Relaxed point defects in LaNi2Ir3 (Amm2)

Each is one defect in a periodic cell, named by the atoms that it adds and removes. Nearby atoms may have rearranged, and its site needn't be the most stable one. Unless it was free, the lattice is the bulk crystal's, which may come from another functional.

One La vacancy (Ir24La7Ni16, net moment 2.9 μB), relaxed in r2SCAN:
47
Lattice="8.3165 5.3315 0 8.3165 -5.3315 0 0 -5.3315 -8.7896" pbc="T T T"
La 4.165 -5.332 -8.752
La 8.316 -5.332 -8.785
La 12.468 -5.332 -8.752
Ir 8.316 -8.199 -7.449
Ir 4.158 -2.666 -7.354
Ir 12.475 -2.666 -7.354
Ir 8.316 -2.464 -7.449
Ni 8.316 0 -7.163
Ir 6.309 -6.644 -6.577
Ir 10.324 -6.644 -6.577
Ir 2.104 -4.044 -6.608
Ir 6.309 -4.019 -6.577
Ir 10.324 -4.019 -6.577
Ir 14.529 -4.044 -6.608
Ir 6.212 -1.288 -6.608
Ir 10.421 -1.288 -6.608
Ni 8.316 -5.332 -5.762
Ni 4.239 -5.332 -5.67
Ni 12.394 -5.332 -5.67
Ni 6.351 -5.332 -4.351
Ni 10.282 -5.332 -4.351
La 4.158 -2.666 -4.357
La 12.475 -2.666 -4.357
La 8.316 -2.641 -4.379
Ni 6.263 0 -4.425
Ni 10.369 0 -4.425
La 8.316 2.641 -4.379
Ir 4.19 0 -3.037
Ir 12.443 0 -3.037
Ir 8.316 0 -2.945
Ir 8.316 -5.332 -2.635
Ir 6.168 -3.974 -2.18
Ir 10.465 -3.974 -2.18
Ir 2.149 -1.358 -2.18
Ir 6.254 -1.374 -2.195
Ir 10.379 -1.374 -2.195
Ir 14.484 -1.358 -2.18
Ir 6.254 1.374 -2.195
Ir 10.379 1.374 -2.195
Ni 4.158 -2.666 -1.294
Ni 12.475 -2.666 -1.294
Ni 8.316 -3.037 -1.226
Ni 8.316 3.037 -1.226
Ni 6.218 -2.642 -0.014
Ni 10.414 -2.642 -0.014
Ni 6.218 2.642 -0.014
Ni 10.414 2.642 -0.014

One Ni vacancy (Ir24La8Ni15), relaxed in r2SCAN:
47
Lattice="8.3165 5.3315 0 8.3165 -5.3315 0 0 -5.3315 -8.7896" pbc="T T T"
La 8.316 -5.332 -8.755
La 8.316 0 -8.732
Ir 8.316 -8.047 -7.412
Ir 4.158 -2.666 -7.389
Ir 12.475 -2.666 -7.389
Ir 8.316 -2.616 -7.412
Ir 6.256 -6.64 -6.592
Ir 10.377 -6.64 -6.592
Ir 2.106 -4.041 -6.622
Ir 6.256 -4.023 -6.592
Ir 10.377 -4.023 -6.592
Ir 14.527 -4.041 -6.622
Ir 6.211 -1.29 -6.622
Ir 10.422 -1.29 -6.622
Ni 4.17 -5.332 -5.706
Ni 8.316 -5.332 -5.694
Ni 12.463 -5.332 -5.706
Ni 6.25 -5.332 -4.422
Ni 10.382 -5.332 -4.422
La 4.158 -2.666 -4.375
La 12.475 -2.666 -4.375
La 8.316 -2.577 -4.416
Ni 6.265 0 -4.439
Ni 10.368 0 -4.439
La 8.316 2.577 -4.416
Ir 4.157 0 -3.054
Ir 12.476 0 -3.054
Ir 8.316 -5.332 -3.031
Ir 8.316 0 -2.928
Ir 6.239 -3.974 -2.207
Ir 10.394 -3.974 -2.207
Ir 2.077 -1.358 -2.207
Ir 6.222 -1.364 -2.215
Ir 10.411 -1.364 -2.215
Ir 14.556 -1.358 -2.207
Ir 6.222 1.364 -2.215
Ir 10.411 1.364 -2.215
Ni 8.316 -2.663 -1.353
Ni 8.316 2.663 -1.353
Ni 4.158 -2.666 -1.332
Ni 12.475 -2.666 -1.332
Ni 6.237 -2.659 -0.033
Ni 10.396 -2.659 -0.033
La 4.185 0 -0.002
La 12.448 0 -0.002
Ni 6.237 2.659 -0.033
Ni 10.396 2.659 -0.033

One Ir vacancy (Ir23La8Ni16, net moment 2.1 μB), relaxed in r2SCAN:
47
Lattice="8.3165 5.3315 0 8.3165 -5.3315 0 0 -5.3315 -8.7896" pbc="T T T"
La 4.112 -5.332 -8.779
La 12.521 -5.332 -8.779
La 8.316 0 -8.769
Ir 4.158 -2.666 -7.433
Ir 12.475 -2.666 -7.433
Ir 8.316 -7.81 -7.304
Ir 8.316 -2.853 -7.304
Ir 6.181 -6.627 -6.607
Ir 10.451 -6.627 -6.607
Ir 2.048 -4.026 -6.576
Ir 6.181 -4.036 -6.607
Ir 10.451 -4.036 -6.607
Ir 14.584 -4.026 -6.576
Ir 6.268 -1.306 -6.576
Ir 10.365 -1.306 -6.576
Ni 8.316 -5.332 -5.787
Ni 8.316 0 -5.845
Ni 4.095 -5.332 -5.691
Ni 12.538 -5.332 -5.691
Ni 6.23 -5.332 -4.441
Ni 10.402 -5.332 -4.441
La 4.158 -2.666 -4.375
La 12.475 -2.666 -4.375
Ni 6.294 0 -4.382
Ni 10.339 0 -4.382
La 8.316 -2.476 -4.276
La 8.316 2.476 -4.276
Ir 8.316 -5.332 -3.108
Ir 4.171 0 -3.068
Ir 12.462 0 -3.068
Ir 6.255 -3.979 -2.206
Ir 10.378 -3.979 -2.206
Ir 2.062 -1.353 -2.206
Ir 14.571 -1.353 -2.206
Ir 6.191 -1.348 -2.17
Ir 10.442 -1.348 -2.17
Ir 6.191 1.348 -2.17
Ir 10.442 1.348 -2.17
Ni 8.316 -2.669 -1.385
Ni 8.316 2.669 -1.385
Ni 4.158 -2.666 -1.326
Ni 12.475 -2.666 -1.326
La 8.316 0 -0.275
Ni 6.282 -2.682 -0.01
Ni 10.35 -2.682 -0.01
Ni 6.282 2.682 -0.01
Ni 10.35 2.682 -0.01
